Relaxed surfaces of GaVO4 (P3121)

Miller indices refer to the conventional cell with roughly a = 5.2 Å, c = 11.7 Å. A slab's termination, or an adsorbate's site, needn't be the most stable one. Unless it was free, the lattice is the bulk crystal's, which may come from another functional.

A (01-12) slab (9 Ga, 36 O and 9 V atoms), relaxed in r2SCAN with the first 18 atoms held:
54
Lattice="5.2603 0 0 0 14.76 0 0 0 25.9476" pbc="T T F"
O 1.38 11.384 11.5
O 4.039 3.982 11.626
Ga 1.432 1.531 12.536
V 4.065 8.914 12.54
O 0.759 5.663 12.584
O 3.449 13.159 12.578
O 0.403 0.061 12.899
O 3.121 7.528 12.855
V 5.02 4.335 12.974
O 0.403 8.608 13.048
Ga 2.396 11.715 12.974
O 3.121 1.142 13.093
O 0.759 3.006 13.363
Ga 1.432 7.138 13.412
O 3.449 10.27 13.369
V 4.065 14.515 13.408
O 4.039 4.687 14.322
O 1.38 12.046 14.448
O 0.692 7.479 8.32
O 2.875 0.188 8.474
O 3.655 2.874 9.045
O 1.007 10.291 9.042
O 3.096 5.884 9.212
V 1.467 6.409 9.428
O 0.39 13.042 9.388
O 3.012 12.215 9.483
Ga 3.987 13.762 9.455
O 0.542 4.997 9.623
V 3.045 1.404 9.694
Ga 0.335 8.737 9.716
Ga 4.071 4.461 9.835
V 1.419 11.747 9.836
O 4.175 0.498 10.613
O 1.679 1.681 10.701
O 1.363 7.517 10.742
O 4.171 9.125 10.811
O 4.171 14.304 15.137
O 1.363 1.153 15.206
O 1.679 6.989 15.246
O 4.175 8.171 15.335
Ga 4.071 4.209 16.113
V 1.419 11.682 16.112
Ga 0.335 14.692 16.232
O 0.542 3.673 16.324
V 3.045 7.266 16.254
V 1.467 2.26 16.52
Ga 3.987 9.668 16.492
O 3.012 11.214 16.465
O 0.39 10.388 16.559
O 3.096 2.786 16.736
O 3.655 5.795 16.902
O 1.007 13.139 16.905
O 2.875 8.482 17.474
O 0.692 1.191 17.628

A (10-11) slab (18 Ga, 72 O and 18 V atoms), relaxed in r2SCAN with the first 38 atoms held:
108
Lattice="10.5207 0 0 2.6302 12.4739 0 0 0 27.2827" pbc="T T F"
Ga 5.026 5.543 11.521
Ga 10.287 5.543 11.521
Ga 1.432 1.182 12.039
Ga 6.692 1.182 12.039
O 3.121 1.859 12.092
O 8.382 1.859 12.092
O 4.01 4.44 12.553
O 9.271 4.44 12.553
O 6.079 6.616 12.566
O 11.34 6.616 12.566
O 6.019 9.939 12.694
O 11.279 9.939 12.694
O 4.039 11.931 12.654
O 9.299 11.931 12.654
O 5.663 2.24 13.122
O 10.924 2.24 13.122
V 4.065 2.833 13.128
V 9.326 2.833 13.128
V 5.02 10.948 13.641
V 10.281 10.948 13.641
V 1.435 6.589 14.155
V 6.695 6.589 14.155
O 3.033 7.182 14.161
O 8.293 7.182 14.161
O 4.039 9.965 14.629
O 9.299 9.965 14.629
O 6.019 11.957 14.589
O 11.279 11.957 14.589
O 3.449 2.806 14.717
O 8.709 2.806 14.717
O 1.38 4.982 14.729
O 6.641 4.982 14.729
O 5.751 7.563 15.19
O 11.012 7.563 15.19
Ga 4.062 8.24 15.244
Ga 9.323 8.24 15.244
Ga 2.396 3.879 15.762
Ga 7.656 3.879 15.762
O 6.287 3.375 8.142
O 9.787 0.87 8.183
O 4.328 1.062 8.322
O 1.066 3.237 8.342
O 7.433 5.766 8.442
O 1.774 5.878 8.378
O 8.865 8.384 8.486
O 3.396 8.455 8.588
O 8.838 11.482 8.784
Ga 1.892 7.538 8.904
O 3.766 11.364 8.903
Ga 10.076 2.448 9.071
Ga 4.943 2.629 9.067
V 1.946 4.348 9.241
V 7.261 4.385 9.186
V 2.604 12.325 9.399
V 7.761 12.458 9.425
O 3.553 3.782 9.479
O 8.854 3.621 9.567
V 9.418 8.213 9.943
O 11.307 8.554 9.932
O 5.86 8.782 10.034
V 4.245 8.359 10.103
O 9.408 6.525 10.311
O 11.927 11.446 10.304
O 0.564 1.289 10.407
O 5.895 1.378 10.384
O 3.986 6.714 10.547
O 6.697 11.595 10.484
O 6.2 4.512 10.596
O 1.132 4.525 10.712
O 8.551 9.159 11.104
Ga 6.896 9.911 11.088
Ga 12.122 9.852 11.096
O 3.33 9.266 11.229
O 0.674 0.105 16.102
O 5.921 0.336 16.119
Ga 12.099 11.973 16.209
Ga 6.903 12.052 16.18
O 9.017 4.907 16.566
O 1.318 2.701 16.689
O 3.559 4.914 16.699
O 11.835 10.322 16.844
O 3.213 8.06 16.883
O 8.52 8.119 16.899
O 6.784 10.408 16.909
O 6.838 2.898 17.014
O 3.22 0.687 17.232
V 1.596 1.074 17.17
V 6.784 1.201 17.341
O 8.662 0.787 17.398
O 6.215 5.854 17.717
O 11.436 5.604 17.805
V 2.414 9.423 17.854
V 7.946 9.586 17.885
V 9.823 5.05 18.042
V 4.637 5.07 18.101
Ga 2.293 6.771 18.195
Ga 7.466 6.997 18.223
Ga 9.759 1.84 18.394
O 9.111 10.561 18.355
O 3.459 10.408 18.532
O 0.783 0.991 18.704
O 6.155 1.027 18.767
O 9.633 3.51 18.885
O 4.836 3.699 18.858
O 12.151 8.327 18.941
O 8.95 6.154 18.954
O 3.652 6.077 19.138
O 7.219 8.58 19.108

A (01-11) slab (18 Ga, 72 O and 18 V atoms), relaxed in r2SCAN with the first 42 atoms held:
108
Lattice="10.5207 0 0 -2.6302 12.4739 0 0 0 27.2827" pbc="T T F"
O 0.819 7.373 11.485
O 6.079 7.373 11.485
Ga -0.234 8.871 11.521
Ga 5.026 8.871 11.521
O 0.819 10.368 11.557
O 6.079 10.368 11.557
O 4.039 3.515 12.249
O 9.299 3.515 12.249
O -2.227 11.868 12.342
O 3.033 11.868 12.342
Ga 1.432 0.906 12.416
Ga 6.692 0.906 12.416
V 1.435 11.428 12.741
V 6.695 11.428 12.741
O 3.121 0.373 12.838
O 8.382 0.373 12.838
O -1.25 8.764 13.028
O 4.01 8.764 13.028
O 0.759 2.081 13.633
O 6.019 2.081 13.633
V -0.24 3.465 13.641
V 5.02 3.465 13.641
O 0.759 4.85 13.65
O 6.019 4.85 13.65
O 1.38 10.641 14.255
O 6.641 10.641 14.255
O 3.121 6.558 14.445
O 8.382 6.558 14.445
V -1.195 7.977 14.542
V 4.065 7.977 14.542
Ga 1.432 6.025 14.866
Ga 6.692 6.025 14.866
O 0.403 7.537 14.941
O 5.663 7.537 14.941
O 4.039 3.416 15.034
O 9.299 3.416 15.034
O -1.811 9.037 15.726
O 3.449 9.037 15.726
Ga 2.396 10.534 15.762
Ga 7.656 10.534 15.762
O -1.811 12.032 15.798
O 3.449 12.032 15.798
O -1.763 8.756 7.381
O 3.912 8.879 7.386
O 7.278 1.28 8.102
O 1.344 1.629 8.132
O 0.628 9.973 8.211
O 5.85 10.67 8.301
V -1.091 9.606 8.53
V 4.28 10.082 8.506
O 3.142 11.316 8.644
Ga 3.869 7.46 8.656
O -1.813 11.209 8.739
O 5.552 6.817 8.82
O 2.165 6.945 8.89
Ga 1.341 11.436 8.873
Ga 7.097 11.809 8.998
O 3.193 3.356 9.245
V 2.317 1.821 9.375
O 8.559 3.308 9.353
O 3.506 0.5 9.515
V 7.846 1.735 9.518
O 4.091 9.002 9.94
O 9.142 0.604 10.023
O -1.258 8.767 10.041
O 0.401 5.024 10.149
V 6.44 6.233 10.243
O 8.11 5.909 10.311
V 1.525 6.269 10.395
O 5.701 4.754 10.503
Ga 3.948 4.208 10.611
Ga 9.224 4.413 10.595
O 6.623 1.641 10.764
O 1.39 1.775 10.833
O 2.969 5.726 11.082
O 2.98 1.143 16.145
O 1.362 5.198 16.48
O 6.592 5.223 16.477
Ga 3.955 2.648 16.635
Ga 9.234 2.563 16.711
O 5.721 2.174 16.759
V 1.53 0.663 16.874
V 6.459 0.699 17.038
O 8.122 1.056 16.991
O 0.415 1.921 17.11
O 6.633 10.684 17.24
O 1.478 10.403 17.352
O 3.778 6.157 17.494
O 8.839 6.523 17.562
V 2.431 5.042 17.846
V 7.674 5.193 17.837
O 8.578 3.706 17.925
O 3.135 3.428 18.007
Ga 4.448 7.536 18.293
Ga -1.277 8.009 18.344
O 6.06 8.174 18.356
O -0.452 12.469 18.381
O 5.562 0.13 18.46
Ga 1.251 11.959 18.628
O 0.514 8.12 18.671
V 6.758 9.765 18.706
V 1.671 9.335 18.792
O 3.229 8.707 18.992
O 8.471 9.411 19.069
O 1.702 5.426 19.199
O 6.824 5.401 19.171
O 1.317 10.548 19.906
O 6.022 10.533 19.873

A (10-10) slab (9 Ga, 36 O and 9 V atoms), relaxed in r2SCAN:
54
Lattice="5.2603 0 0 0 11.6122 0 0 0 31.6212" pbc="T T F"
O 3.856 9.028 7.399
V 4.425 9.147 8.856
O 0.601 10.128 8.952
O 4.777 7.62 9.631
O 4.719 1.484 9.804
O 3.268 9.588 10.343
Ga 1.583 10.346 10.45
V 0.103 1.512 11.247
Ga 4.323 8.253 11.296
O 1.343 0.243 11.378
O 0.75 3.113 11.598
O 0.627 9.195 11.838
O 4.099 1.168 12.431
O 3.682 7.2 12.573
O 2.856 4.585 13.146
Ga 1.189 3.79 13.181
O 2.842 10.153 13.312
V 1.232 9.659 13.469
O 0.165 5.247 13.721
V 3.844 5.841 13.654
Ga 3.889 0.033 13.766
O 0.26 10.836 14.165
O 1.147 2.535 14.539
O 1.188 8.301 14.473
O 3.354 6.372 15.213
O 3.123 0.668 15.276
V 2.111 1.935 15.811
Ga 2.318 7.741 15.811
O 3.123 3.202 16.345
O 3.354 9.111 16.408
O 1.147 1.336 17.083
O 1.188 7.182 17.148
O 0.26 4.647 17.456
Ga 3.889 3.838 17.855
O 0.165 10.236 17.9
V 3.844 9.642 17.967
V 1.232 5.824 18.152
O 2.842 5.33 18.309
Ga 1.189 0.08 18.44
O 2.856 10.898 18.476
O 3.682 8.283 19.048
O 4.099 2.703 19.19
O 0.627 6.288 19.783
O 0.75 0.758 20.024
O 1.343 3.627 20.243
Ga 4.323 7.23 20.325
V 0.103 2.359 20.374
Ga 1.583 5.137 21.171
O 3.268 5.895 21.278
O 4.719 2.387 21.817
O 4.777 7.863 21.99
O 0.601 5.355 22.67
V 4.425 6.336 22.765
O 3.856 6.455 24.222
